Relaxed point defects in TiS2 (P-3m1)

Each is one defect in a periodic cell, named by the atoms that it adds and removes. Nearby atoms may have rearranged, and its site needn't be the most stable one. Unless it was free, the lattice is the bulk crystal's, which may come from another functional.

Nb in place of one Ti atom (NbS72Ti35, charge +1), relaxed in r2SCAN+rVV10:
108
Lattice="10.2331 -5.9081 -5.7404 0 11.8161 -5.7404 10.2331 5.9081 5.7404" pbc="T T T"
Nb 10.238 5.914 -11.473
S 5.125 6.892 -7.15
S 15.354 6.892 -7.15
S 6.832 9.849 -7.15
S 10.24 -1.968 -7.145
S 8.533 0.99 -7.149
S 11.946 0.99 -7.148
S 6.828 3.941 -7.147
S 10.239 3.943 -7.148
S 13.65 3.941 -7.147
S 8.535 6.895 -7.149
S 11.944 6.895 -7.148
S 3.419 9.849 -7.148
S 10.239 9.851 -7.148
S 13.647 9.85 -7.15
S 17.059 9.851 -7.147
Ti 10.239 0.014 -5.753
Ti 5.136 8.855 -5.75
Ti 8.509 -2.914 -5.739
Ti 6.818 0.016 -5.741
Ti 5.121 2.955 -5.741
Ti 8.533 2.959 -5.742
Ti 11.944 2.96 -5.742
Ti 3.425 5.895 -5.743
Ti 6.833 5.907 -5.742
Ti 10.239 5.91 -5.739
Ti 13.645 5.908 -5.743
Ti 1.733 8.828 -5.746
Ti 8.537 8.86 -5.742
Ti 11.941 8.861 -5.742
Ti 15.343 8.856 -5.75
S 10.241 -3.914 -4.303
S 8.532 -0.985 -4.332
S 11.947 -0.985 -4.332
S 6.827 1.968 -4.333
S 10.239 1.965 -4.336
S 13.651 1.967 -4.333
S 5.123 4.921 -4.333
S 8.534 4.921 -4.333
S 11.945 4.922 -4.333
S 15.355 4.921 -4.333
S 3.419 7.872 -4.335
S 6.827 7.876 -4.335
S 10.239 7.877 -4.333
S 13.651 7.876 -4.335
S 17.06 7.874 -4.335
S 1.738 10.815 -4.308
S 5.125 10.829 -4.334
S 8.535 10.828 -4.333
S 11.945 10.828 -4.333
S 15.353 10.829 -4.334
S 18.744 10.815 -4.308
S 1.736 1.001 -1.432
S 5.127 0.988 -1.408
S 8.534 0.989 -1.409
S 11.944 0.988 -1.41
S 15.355 0.988 -1.408
S 18.746 1 -1.432
S 3.42 3.942 -1.41
S 6.827 3.94 -1.407
S 10.239 3.94 -1.41
S 13.651 3.94 -1.408
S 17.06 3.941 -1.409
S 5.123 6.895 -1.41
S 8.534 6.895 -1.41
S 11.945 6.894 -1.41
S 15.356 6.894 -1.41
S 6.827 9.849 -1.41
S 13.651 9.847 -1.41
S 10.239 9.851 -1.407
S 8.531 12.802 -1.412
S 11.947 12.8 -1.41
S 10.24 15.733 -1.435
Ti 3.461 0.002 -0.001
Ti 6.845 -0.001 -0.001
Ti 10.239 0 -0.002
Ti 13.632 0 -0.002
Ti 17.018 -0.001 -0.001
Ti 1.736 2.992 -0.003
Ti 5.137 2.961 0.009
Ti 8.538 2.957 -0.001
Ti 11.941 2.956 -0.002
Ti 15.341 2.96 0.01
Ti 3.426 5.922 0.001
Ti 6.833 5.91 0.001
Ti 10.239 5.907 -0.004
Ti 13.645 5.908 0
Ti 5.123 8.863 -0.002
Ti 8.533 8.858 0
Ti 11.944 8.856 -0.001
Ti 6.818 11.805 0
Ti 10.238 11.801 0.008
Ti 8.516 14.733 -0.006
S 3.42 1.967 1.405
S 6.832 1.966 1.407
S 10.24 1.966 1.405
S 13.646 1.967 1.408
S 17.06 1.969 1.404
S 5.125 4.925 1.408
S 8.535 4.922 1.406
S 11.944 4.921 1.405
S 15.354 4.925 1.407
S 6.827 7.876 1.405
S 10.239 7.873 1.405
S 13.65 7.876 1.405
S 8.532 10.827 1.406
S 11.945 10.827 1.405
S 10.239 13.785 1.402

Nb in place of one Ti atom (NbS72Ti35, charge -1, atomic moments summing to 1.6 μB), relaxed in r2SCAN+rVV10:
108
Lattice="10.2331 -5.9081 -5.7404 0 11.8161 -5.7404 10.2331 5.9081 5.7404" pbc="T T T"
S 10.238 -1.961 -7.151
S 8.529 0.993 -7.151
S 11.945 0.993 -7.151
S 8.532 6.896 -7.15
S 6.826 9.852 -7.153
S 10.237 9.852 -7.15
S 13.647 9.853 -7.152
S 6.825 3.943 -7.148
S 10.236 3.943 -7.148
S 13.648 3.944 -7.147
S 5.12 6.896 -7.149
S 11.94 6.897 -7.149
S 15.352 6.896 -7.149
S 3.411 9.851 -7.148
S 17.061 9.851 -7.149
Ti 10.236 0.008 -5.75
Ti 6.82 0.009 -5.739
Ti 5.119 2.955 -5.741
Ti 8.53 2.955 -5.738
Ti 11.941 2.955 -5.739
Ti 3.418 5.901 -5.741
Ti 6.826 5.907 -5.74
Ti 10.235 5.908 -5.738
Ti 13.645 5.908 -5.74
Ti 1.728 8.839 -5.735
Ti 18.746 8.833 -5.737
Ti 5.127 8.861 -5.745
Ti 8.531 8.864 -5.741
Ti 11.943 8.865 -5.74
Ti 15.346 8.862 -5.745
Ti 17.051 11.813 -5.74
S 10.235 -3.921 -4.312
S 8.531 -0.989 -4.333
S 11.942 -0.991 -4.335
S 6.825 1.966 -4.329
S 10.236 1.962 -4.332
S 13.648 1.964 -4.33
S 5.122 4.917 -4.329
S 8.531 4.918 -4.331
S 11.941 4.917 -4.332
S 15.351 4.917 -4.329
S 3.421 7.865 -4.33
S 6.827 7.871 -4.334
S 10.236 7.872 -4.333
S 13.647 7.871 -4.334
S 17.054 7.868 -4.33
S 1.734 10.799 -4.298
S 5.119 10.822 -4.334
S 8.532 10.823 -4.334
S 11.942 10.825 -4.333
S 15.352 10.823 -4.332
S 18.74 10.797 -4.299
S 1.734 1.018 -1.442
S 5.121 0.993 -1.407
S 8.531 0.992 -1.407
S 11.942 0.992 -1.407
S 15.354 0.994 -1.406
S 18.74 1.017 -1.442
S 3.421 3.948 -1.411
S 6.827 3.945 -1.406
S 10.237 3.944 -1.408
S 13.647 3.945 -1.408
S 17.053 3.95 -1.411
S 5.122 6.899 -1.413
S 8.532 6.899 -1.41
S 11.943 6.898 -1.411
S 15.353 6.899 -1.413
S 13.648 9.85 -1.412
S 6.826 9.852 -1.411
S 10.237 9.854 -1.408
S 8.531 12.806 -1.407
S 11.942 12.805 -1.406
S 10.239 15.737 -1.429
Nb 0.002 0.002 0
Ti 3.42 0 0
Ti 6.822 -0.001 -0.001
Ti 10.237 0 0
Ti 13.651 0 0
Ti 1.73 2.983 -0.007
Ti 5.128 2.953 0.005
Ti 8.531 2.952 -0.001
Ti 11.943 2.952 0
Ti 15.345 2.953 0.005
Ti 18.742 2.984 -0.006
Ti 3.422 5.917 -0.001
Ti 6.828 5.909 0
Ti 10.238 5.908 -0.003
Ti 13.647 5.908 -0.002
Ti 5.12 8.862 0
Ti 8.531 8.861 -0.001
Ti 11.943 8.86 -0.003
Ti 6.819 11.808 0.001
Ti 10.238 11.808 0.009
S 3.413 1.965 1.407
S 6.827 1.962 1.411
S 10.237 1.964 1.409
S 13.648 1.964 1.412
S 17.062 1.965 1.406
S 5.122 4.92 1.408
S 8.533 4.919 1.409
S 11.942 4.919 1.408
S 15.354 4.92 1.408
S 6.825 7.873 1.407
S 10.237 7.873 1.408
S 13.648 7.873 1.407
S 8.529 10.823 1.41
S 11.944 10.823 1.41
S 10.237 13.778 1.409

Nb in place of one Ti atom (NbS72Ti35, atomic moments summing to 0.8 μB), relaxed in r2SCAN+rVV10:
108
Lattice="10.2331 -5.9081 -5.7404 0 11.8161 -5.7404 10.2331 5.9081 5.7404" pbc="T T T"
S 6.828 9.85 -7.151
S 13.65 9.851 -7.151
S 10.239 -1.965 -7.149
S 8.532 0.99 -7.149
S 11.945 0.99 -7.148
S 6.827 3.941 -7.147
S 10.238 3.943 -7.148
S 13.649 3.941 -7.147
S 5.123 6.894 -7.15
S 8.533 6.896 -7.148
S 11.943 6.897 -7.149
S 15.353 6.894 -7.15
S 17.064 9.85 -7.147
S 3.414 9.85 -7.147
S 10.239 9.852 -7.148
Ti 10.238 0.01 -5.751
Nb 10.235 -5.902 -5.736
Ti 8.51 -2.918 -5.743
Ti 6.819 0.011 -5.74
Ti 5.12 2.955 -5.741
Ti 8.533 2.958 -5.742
Ti 11.943 2.959 -5.742
Ti 3.422 5.9 -5.742
Ti 6.829 5.91 -5.742
Ti 10.237 5.912 -5.739
Ti 13.645 5.91 -5.742
Ti 1.729 8.835 -5.74
Ti 5.131 8.861 -5.745
Ti 8.534 8.865 -5.74
Ti 11.942 8.866 -5.74
Ti 15.345 8.861 -5.747
Ti 17.035 11.812 -5.741
S 10.238 -3.917 -4.303
S 8.532 -0.988 -4.331
S 11.946 -0.987 -4.333
S 6.827 1.966 -4.332
S 10.238 1.962 -4.335
S 13.649 1.966 -4.332
S 5.121 4.92 -4.333
S 8.532 4.921 -4.334
S 11.943 4.921 -4.333
S 15.355 4.92 -4.333
S 3.418 7.871 -4.332
S 6.827 7.874 -4.334
S 10.239 7.875 -4.332
S 13.651 7.874 -4.334
S 17.06 7.871 -4.333
S 1.735 10.81 -4.305
S 5.123 10.825 -4.332
S 8.533 10.826 -4.333
S 11.944 10.826 -4.333
S 15.353 10.825 -4.332
S 18.743 10.81 -4.303
S 1.734 1.005 -1.438
S 5.123 0.99 -1.408
S 8.532 0.99 -1.408
S 11.944 0.99 -1.41
S 15.354 0.991 -1.409
S 18.743 1.005 -1.435
S 3.418 3.944 -1.411
S 6.826 3.942 -1.407
S 10.238 3.941 -1.41
S 13.649 3.942 -1.409
S 17.058 3.944 -1.412
S 5.122 6.895 -1.409
S 8.533 6.895 -1.408
S 11.945 6.894 -1.408
S 15.357 6.894 -1.409
S 6.827 9.85 -1.41
S 13.649 9.849 -1.409
S 10.238 9.853 -1.407
S 8.53 12.803 -1.411
S 11.945 12.803 -1.409
S 10.24 15.735 -1.436
Ti 3.439 0.001 0.001
Ti 6.831 -0.002 -0.001
Ti 10.238 0 -0.001
Ti 13.645 0 -0.002
Ti 1.732 2.988 -0.005
Ti 5.133 2.954 0.006
Ti 8.535 2.951 -0.002
Ti 11.942 2.95 -0.003
Ti 15.344 2.953 0.004
Ti 3.425 5.919 0.001
Ti 6.831 5.906 0.001
Ti 10.238 5.904 -0.003
Ti 13.647 5.904 0
Ti 5.122 8.863 -0.001
Ti 8.533 8.858 0.001
Ti 11.944 8.856 0
Ti 6.819 11.807 -0.001
Ti 10.239 11.805 0.007
Ti 8.517 14.737 -0.001
S 3.413 1.967 1.406
S 6.828 1.964 1.408
S 10.239 1.965 1.406
S 13.649 1.965 1.409
S 17.062 1.966 1.403
S 5.124 4.922 1.408
S 8.534 4.92 1.407
S 11.944 4.919 1.406
S 15.354 4.922 1.407
S 6.827 7.874 1.406
S 10.238 7.872 1.407
S 13.649 7.874 1.405
S 8.531 10.826 1.406
S 11.943 10.826 1.406
S 10.239 13.782 1.407

Nb in place of one Ti atom (NbS36Ti17, atomic moments summing to 0.8 μB), loosely relaxed in HSE06:
54
Lattice="10.2331 0 0 5.1165 8.8621 0 0 0 11.4807" pbc="T T T"
Nb 10.233 0.015 0.002
Ti 5.117 2.946 0.031
Ti 8.532 2.982 0.013
Ti 11.931 2.957 0
Ti 11.935 8.843 0.003
S 3.41 1.963 1.403
S 6.824 1.978 1.394
S 5.123 4.934 1.404
S 8.538 4.93 1.381
S 11.941 4.922 1.378
S 6.854 7.872 1.415
S 10.237 7.872 1.381
S 13.598 7.885 1.427
S 10.22 2.012 1.452
S 5.118 0.983 4.349
S 6.824 3.937 4.349
S 5.116 6.892 4.349
S 8.529 6.891 4.349
S 1.706 0.984 4.352
S 8.526 0.984 4.354
S 3.41 3.937 4.351
S 10.232 3.94 4.355
S 11.936 6.891 4.352
Ti 0.001 0 5.74
Ti 3.413 0.001 5.741
Ti 1.707 2.956 5.741
Ti 5.121 2.953 5.738
Ti 8.529 2.955 5.741
Ti 3.412 5.906 5.739
Ti 6.823 5.908 5.74
Ti 10.232 5.91 5.741
Ti 11.939 8.861 5.74
S 3.415 1.971 7.128
S 6.822 1.971 7.131
S 10.235 1.97 7.131
S 5.119 4.923 7.126
S 8.527 4.926 7.131
S 11.941 4.925 7.13
S 6.825 7.878 7.127
S 10.233 7.879 7.132
S 13.645 7.878 7.129
S 1.76 0.981 10.05
S 5.141 6.846 10.039
S 5.122 0.991 10.097
S 8.507 0.988 10.063
S 3.417 3.941 10.1
S 6.824 3.929 10.101
S 10.231 3.93 10.077
S 8.531 6.886 10.087
S 11.946 6.899 10.077
Ti 3.427 0.013 11.475
Ti 3.437 5.896 11.478
Ti 6.824 5.898 11.468
Ti 10.253 5.907 11.452

Nb in place of one Ti atom (NbS36Ti17, charge -1, atomic moments summing to 1.6 μB), loosely relaxed in HSE06:
54
Lattice="10.2331 0 0 5.1165 8.8621 0 0 0 11.4807" pbc="T T T"
Nb 0.003 0.006 0
Ti 3.433 0.004 0.002
Ti 1.701 2.94 0.017
Ti 8.545 2.925 0.014
Ti 5.129 2.98 0.014
S 3.416 1.967 1.402
S 6.825 1.967 1.402
S 5.115 4.946 1.401
S 8.537 4.933 1.373
S 11.933 4.931 1.379
S 6.873 7.878 1.43
S 10.238 7.869 1.385
S 13.604 7.878 1.425
S 10.239 2.026 1.45
S 5.118 0.983 4.347
S 8.53 0.985 4.348
S 3.41 3.938 4.349
S 6.826 3.938 4.347
S 5.12 6.892 4.348
S 1.708 0.984 4.352
S 10.234 3.939 4.353
S 8.531 6.891 4.35
S 11.937 6.891 4.351
Ti 0.001 0 5.74
Ti 6.824 0.002 5.737
Ti 1.707 2.954 5.741
Ti 5.12 2.953 5.74
Ti 8.528 2.956 5.738
Ti 3.413 5.908 5.74
Ti 6.823 5.907 5.743
Ti 10.233 5.91 5.74
Ti 8.528 8.86 5.743
S 3.415 1.971 7.13
S 6.821 1.972 7.13
S 10.233 1.97 7.133
S 5.119 4.924 7.127
S 8.527 4.924 7.134
S 11.942 4.925 7.131
S 6.824 7.877 7.132
S 10.235 7.88 7.133
S 13.645 7.879 7.129
S 8.485 0.984 10.049
S 5.119 6.837 10.033
S 1.754 0.986 10.054
S 5.12 0.994 10.095
S 3.424 3.931 10.101
S 6.821 3.93 10.108
S 10.241 3.918 10.08
S 8.531 6.897 10.079
S 11.941 6.895 10.079
Ti 3.428 5.919 11.464
Ti 6.815 5.939 11.467
Ti 10.233 5.879 11.467
Ti 11.926 8.855 11.478

Sb in place of one Ti atom (S36SbTi17, charge +1), relaxed in r2SCAN+rVV10:
54
Lattice="10.2331 0 0 5.1165 8.8621 0 0 0 11.4807" pbc="T T T"
Sb 0.003 0 0.004
Ti 3.492 0.017 -0.001
Ti 8.495 3.017 0.035
Ti 11.976 3.022 0.01
Ti 11.87 8.848 0
Ti 5.129 2.969 0.097
S 3.413 1.97 1.426
S 6.827 1.974 1.431
S 10.241 2.035 1.447
S 5.121 4.946 1.413
S 8.545 4.948 1.411
S 11.93 4.933 1.413
S 6.896 7.851 1.428
S 10.237 7.858 1.414
S 13.573 7.851 1.433
S 1.707 0.984 4.336
S 5.116 0.983 4.333
S 8.526 0.984 4.336
S 3.411 3.937 4.332
S 6.822 3.938 4.332
S 10.233 3.938 4.334
S 5.116 6.888 4.336
S 8.529 6.889 4.337
S 11.938 6.89 4.337
Ti 0.001 0 5.74
Ti 6.824 0.001 5.74
Ti 1.705 2.953 5.74
Ti 5.116 2.952 5.736
Ti 8.529 2.955 5.738
Ti 3.413 5.909 5.74
Ti 6.822 5.906 5.742
Ti 10.235 5.909 5.744
Ti 8.527 8.86 5.74
S 3.412 1.972 7.144
S 6.821 1.972 7.144
S 10.234 1.973 7.144
S 5.116 4.923 7.147
S 8.527 4.923 7.149
S 11.939 4.924 7.148
S 6.823 7.878 7.145
S 10.233 7.879 7.148
S 13.642 7.878 7.144
S 1.781 1.012 10.049
S 5.117 6.831 10.036
S 8.531 6.891 10.05
S 5.12 1.007 10.067
S 8.461 1.011 10.055
S 3.428 3.929 10.065
S 6.814 3.917 10.07
S 10.235 3.918 10.067
S 11.943 6.894 10.053
Ti 6.878 5.853 11.444
Ti 10.246 5.896 11.386
Ti 3.393 5.833 11.466

Sb in place of one Ti atom (S36SbTi17, charge -1), relaxed in r2SCAN+rVV10:
54
Lattice="10.2331 0 0 5.1165 8.8621 0 0 0 11.4807" pbc="T T T"
Ti 5.095 2.983 0.007
Ti 13.583 5.834 0
S 3.383 1.966 1.406
S 6.811 1.972 1.406
S 10.214 2.078 1.396
S 5.098 4.875 1.429
S 8.559 4.937 1.431
S 11.881 4.933 1.43
S 6.904 7.778 1.417
S 13.529 7.78 1.421
S 10.221 7.884 1.405
S 1.698 0.978 4.33
S 5.109 0.978 4.329
S 8.519 0.979 4.33
S 3.401 3.934 4.33
S 6.816 3.933 4.329
S 10.225 3.933 4.335
S 5.108 6.885 4.331
S 8.523 6.885 4.334
S 11.929 6.886 4.334
Ti 5.107 2.948 5.731
Ti 11.93 2.947 5.738
Ti 8.52 2.951 5.736
Ti 6.814 5.903 5.738
Ti 10.228 5.905 5.743
Ti 13.638 5.906 5.736
Ti 8.518 8.855 5.737
Ti 11.933 8.861 5.738
Ti 15.341 8.857 5.737
S 3.406 1.968 7.139
S 6.812 1.969 7.139
S 10.227 1.968 7.142
S 5.11 4.92 7.138
S 8.519 4.92 7.144
S 11.934 4.92 7.143
S 6.816 7.875 7.143
S 10.226 7.876 7.144
S 13.637 7.877 7.143
S 3.433 3.914 10.039
S 6.757 3.907 10.038
S 10.217 3.967 10.041
S 5.101 0.958 10.065
S 1.79 1.064 10.053
S 8.418 1.065 10.057
S 5.103 6.766 10.076
S 8.503 6.872 10.063
S 11.934 6.878 10.062
Ti 8.458 3.011 11.476
Ti 11.961 3.013 11.471
Ti 6.853 5.829 11.479
Ti 10.215 5.862 11.459
Ti 11.873 8.85 11.477
Ti 8.565 8.855 11.475
Sb 15.336 8.852 11.479

Sb in place of one Ti atom (S36SbTi17, atomic moments summing to 0.8 μB), relaxed in r2SCAN+rVV10:
54
Lattice="10.2331 0 0 5.1165 8.8621 0 0 0 11.4807" pbc="T T T"
Sb 0.004 0.001 0.002
Ti 3.478 0.015 0.001
Ti 8.484 3.023 0.004
Ti 3.386 5.831 0.001
Ti 5.127 2.976 0.067
S 3.407 1.971 1.421
S 6.831 1.978 1.421
S 10.234 2.058 1.416
S 5.117 4.917 1.432
S 8.571 4.944 1.421
S 11.911 4.936 1.421
S 6.906 7.822 1.425
S 13.562 7.823 1.427
S 10.238 7.871 1.407
S 1.707 0.983 4.336
S 5.117 0.983 4.333
S 8.528 0.983 4.335
S 3.411 3.937 4.333
S 6.824 3.938 4.333
S 10.234 3.938 4.337
S 5.117 6.89 4.335
S 8.531 6.89 4.338
S 11.938 6.89 4.337
Ti 0.002 0 5.74
Ti 6.826 0.002 5.74
Ti 1.706 2.952 5.741
Ti 5.117 2.951 5.736
Ti 8.531 2.954 5.739
Ti 3.414 5.909 5.74
Ti 6.823 5.907 5.741
Ti 10.236 5.91 5.745
Ti 8.527 8.859 5.74
S 3.414 1.972 7.143
S 6.821 1.971 7.143
S 10.235 1.972 7.145
S 5.117 4.924 7.144
S 8.527 4.924 7.148
S 11.941 4.924 7.147
S 6.824 7.878 7.146
S 10.235 7.879 7.147
S 13.644 7.879 7.145
S 10.238 3.947 10.048
S 1.793 1.041 10.054
S 5.117 0.993 10.073
S 8.451 1.039 10.057
S 3.446 3.927 10.058
S 6.787 3.919 10.059
S 5.122 6.807 10.066
S 8.525 6.886 10.059
S 11.949 6.892 10.059
Ti 10.24 5.888 11.414
Ti 11.978 3.028 11.479
Ti 6.882 5.845 11.475
Ti 11.882 8.849 11.479

Sb in place of one Ti atom (S36SbTi17, charge +1), relaxed in HSE06:
54
Lattice="10.2331 0 0 5.1165 8.8621 0 0 0 11.4807" pbc="T T T"
Sb 0.005 0.001 0.003
Ti 3.484 0.015 0
Ti 8.496 3.016 0.03
Ti 11.973 3.022 0.012
Ti 11.88 8.85 -0.001
Ti 5.128 2.964 0.103
S 3.409 1.968 1.411
S 6.83 1.974 1.416
S 10.24 2.026 1.424
S 5.118 4.941 1.4
S 8.546 4.948 1.391
S 11.929 4.938 1.391
S 6.883 7.854 1.404
S 10.239 7.862 1.39
S 13.589 7.855 1.408
S 5.116 0.982 4.346
S 8.527 0.982 4.349
S 3.41 3.938 4.346
S 6.823 3.939 4.347
S 10.234 3.938 4.345
S 8.529 6.89 4.347
S 11.938 6.889 4.347
S 1.707 0.982 4.35
S 5.116 6.888 4.351
Ti 0.001 0 5.74
Ti 6.824 0.001 5.74
Ti 1.706 2.953 5.74
Ti 5.116 2.952 5.735
Ti 8.529 2.954 5.738
Ti 3.413 5.909 5.74
Ti 6.822 5.907 5.743
Ti 10.235 5.909 5.745
Ti 8.527 8.86 5.74
S 3.413 1.972 7.134
S 6.821 1.972 7.133
S 10.233 1.973 7.13
S 5.116 4.923 7.135
S 8.527 4.923 7.134
S 11.94 4.924 7.134
S 6.823 7.879 7.131
S 10.234 7.879 7.135
S 13.643 7.879 7.13
S 1.768 1.009 10.073
S 5.12 1.002 10.09
S 8.477 1.008 10.077
S 3.429 3.927 10.087
S 6.811 3.915 10.09
S 10.237 3.922 10.081
S 5.119 6.84 10.058
S 8.526 6.89 10.065
S 11.946 6.894 10.069
Ti 6.873 5.852 11.449
Ti 10.242 5.9 11.38
Ti 3.395 5.837 11.466

Sb in place of one Ti atom (S36SbTi17, atomic moments summing to 0.8 μB), relaxed in HSE06:
54
Lattice="10.2331 0 0 5.1165 8.8621 0 0 0 11.4807" pbc="T T T"
Sb 0.005 0 0.001
Ti 3.474 0.012 0
Ti 8.484 3.029 0.002
Ti 3.386 5.831 0.005
Ti 11.889 8.852 0
Ti 5.126 2.971 0.062
S 3.405 1.971 1.402
S 6.832 1.98 1.405
S 10.234 2.052 1.387
S 5.117 4.904 1.42
S 8.573 4.947 1.41
S 11.907 4.937 1.407
S 6.898 7.816 1.399
S 13.57 7.82 1.405
S 10.24 7.878 1.392
S 1.707 0.982 4.35
S 5.117 0.982 4.347
S 8.528 0.982 4.349
S 3.41 3.937 4.347
S 6.825 3.939 4.347
S 10.234 3.937 4.348
S 11.938 6.889 4.349
S 5.117 6.889 4.351
S 8.531 6.89 4.35
Ti 0.002 0 5.74
Ti 6.826 0.001 5.74
Ti 1.707 2.953 5.741
Ti 5.117 2.953 5.733
Ti 8.53 2.955 5.738
Ti 3.414 5.909 5.74
Ti 6.823 5.907 5.742
Ti 10.236 5.909 5.747
Ti 8.527 8.86 5.741
S 3.415 1.973 7.131
S 6.821 1.972 7.13
S 10.234 1.972 7.13
S 5.117 4.925 7.132
S 8.527 4.923 7.134
S 11.942 4.925 7.134
S 6.824 7.879 7.132
S 10.234 7.879 7.134
S 13.645 7.879 7.131
S 1.788 1.044 10.076
S 5.118 0.985 10.088
S 8.461 1.046 10.082
S 3.45 3.928 10.073
S 6.783 3.916 10.071
S 10.238 3.96 10.061
S 5.122 6.812 10.094
S 8.524 6.884 10.076
S 11.95 6.892 10.078
Ti 10.238 5.893 11.418
Ti 11.977 3.03 11.476
Ti 6.878 5.838 11.477

Sb in place of one Ti atom (S36SbTi17, charge -1), relaxed in HSE06:
54
Lattice="10.2331 0 0 5.1165 8.8621 0 0 0 11.4807" pbc="T T T"
Ti 5.1 2.978 0.016
Ti 6.852 5.821 0.004
Ti 13.589 5.826 0.007
S 3.382 1.97 1.391
S 6.818 1.974 1.397
S 10.214 2.088 1.364
S 5.101 4.861 1.429
S 8.569 4.937 1.419
S 11.872 4.932 1.415
S 6.904 7.762 1.394
S 13.525 7.764 1.398
S 10.216 7.891 1.382
S 1.697 0.978 4.346
S 5.109 0.977 4.345
S 8.52 0.977 4.345
S 3.401 3.933 4.345
S 6.818 3.935 4.345
S 10.226 3.934 4.346
S 5.108 6.887 4.347
S 8.522 6.886 4.348
S 11.928 6.884 4.347
Ti 5.107 2.949 5.728
Ti 8.521 2.95 5.734
Ti 11.93 2.948 5.737
Ti 6.812 5.904 5.738
Ti 10.227 5.904 5.743
Ti 13.637 5.905 5.735
Ti 8.517 8.856 5.737
Ti 11.933 8.859 5.736
Ti 15.342 8.857 5.736
S 3.406 1.969 7.127
S 6.812 1.967 7.125
S 10.226 1.967 7.127
S 5.108 4.92 7.127
S 8.517 4.919 7.128
S 11.934 4.921 7.129
S 6.814 7.876 7.129
S 10.226 7.876 7.129
S 13.637 7.875 7.128
S 10.217 3.982 10.042
S 5.1 0.953 10.089
S 1.791 1.079 10.072
S 8.414 1.081 10.077
S 3.446 3.911 10.056
S 6.75 3.907 10.052
S 5.106 6.758 10.11
S 8.502 6.87 10.076
S 11.937 6.875 10.079
Ti 8.462 3.02 11.469
Ti 11.958 3.019 11.463
Ti 10.215 5.866 11.454
Ti 8.548 8.856 11.473
Ti 11.885 8.852 11.478
Sb 15.334 8.854 11.477

As in place of one Ti atom (AsS36Ti17, charge -1), loosely relaxed in r2SCAN+rVV10:
54
Lattice="10.2331 0 0 5.1165 8.8621 0 0 0 11.4807" pbc="T T T"
Ti 3.405 0.008 0.01
Ti 6.838 0.002 0.011
Ti 5.116 2.962 0.025
Ti 8.515 2.983 0.011
Ti 11.946 2.983 0.009
Ti 3.402 5.881 0.018
Ti 6.84 5.881 0.014
Ti 10.236 5.908 0.006
As 5.119 8.853 0.027
S 3.405 1.975 1.426
S 6.826 1.978 1.425
S 10.231 1.999 1.386
S 5.116 4.889 1.44
S 8.553 4.936 1.432
S 11.919 4.934 1.433
S 6.844 7.836 1.409
S 13.62 7.837 1.413
S 10.235 7.895 1.407
S 6.823 3.938 4.349
S 10.234 3.935 4.347
S 11.94 6.892 4.35
S 1.707 0.982 4.352
S 5.117 0.984 4.35
S 8.528 0.984 4.351
S 3.411 3.937 4.351
S 5.117 6.89 4.352
S 8.529 6.89 4.35
Ti 0.001 0.001 5.752
Ti 6.825 0.002 5.753
Ti 1.706 2.952 5.755
Ti 5.116 2.954 5.752
Ti 8.528 2.956 5.752
Ti 3.415 5.91 5.752
Ti 6.822 5.907 5.756
Ti 10.236 5.906 5.754
Ti 8.527 8.859 5.754
S 3.411 1.97 7.163
S 6.823 1.972 7.162
S 10.235 1.972 7.16
S 5.118 4.926 7.166
S 8.529 4.924 7.162
S 11.941 4.925 7.16
S 6.824 7.879 7.161
S 10.235 7.877 7.16
S 13.645 7.88 7.16
S 1.73 1.025 10.104
S 5.117 0.968 10.102
S 8.506 1.028 10.105
S 3.432 3.933 10.078
S 6.797 3.929 10.078
S 10.234 3.972 10.071
S 5.12 6.868 10.128
S 8.524 6.886 10.085
S 11.947 6.888 10.085

As in place of one Ti atom (AsS36Ti17, charge -1), relaxed in HSE06:
54
Lattice="10.2331 0 0 5.1165 8.8621 0 0 0 11.4807" pbc="T T T"
Ti 3.404 0.007 0.011
Ti 6.836 0.003 0.013
Ti 5.117 2.959 0.016
Ti 8.508 3 0.008
Ti 11.952 2.997 0.005
Ti 3.397 5.864 0.023
Ti 6.846 5.863 0.02
Ti 10.236 5.911 0.018
As 5.12 8.857 0.023
S 3.405 1.977 1.408
S 6.826 1.981 1.408
S 10.23 2.015 1.35
S 5.116 4.881 1.428
S 8.56 4.939 1.434
S 11.912 4.935 1.432
S 6.847 7.824 1.38
S 13.616 7.825 1.384
S 10.234 7.899 1.395
S 1.706 0.982 4.365
S 5.117 0.984 4.365
S 8.529 0.983 4.364
S 3.412 3.936 4.366
S 6.823 3.938 4.365
S 10.234 3.935 4.363
S 5.117 6.89 4.365
S 8.528 6.891 4.364
S 11.94 6.891 4.364
Ti 0.001 0.001 5.755
Ti 6.824 0.002 5.755
Ti 1.706 2.952 5.757
Ti 5.116 2.953 5.754
Ti 8.529 2.955 5.754
Ti 3.414 5.91 5.754
Ti 6.823 5.908 5.758
Ti 10.236 5.908 5.755
Ti 8.528 8.86 5.756
S 3.412 1.971 7.146
S 6.824 1.971 7.145
S 10.235 1.971 7.145
S 5.117 4.927 7.147
S 8.529 4.924 7.145
S 11.94 4.926 7.144
S 6.824 7.879 7.146
S 10.234 7.877 7.144
S 13.645 7.88 7.145
S 1.735 1.038 10.128
S 5.116 0.967 10.114
S 8.503 1.04 10.132
S 3.44 3.929 10.079
S 6.789 3.925 10.077
S 10.234 3.982 10.084
S 8.525 6.881 10.102
S 11.946 6.885 10.103
S 5.121 6.85 10.162
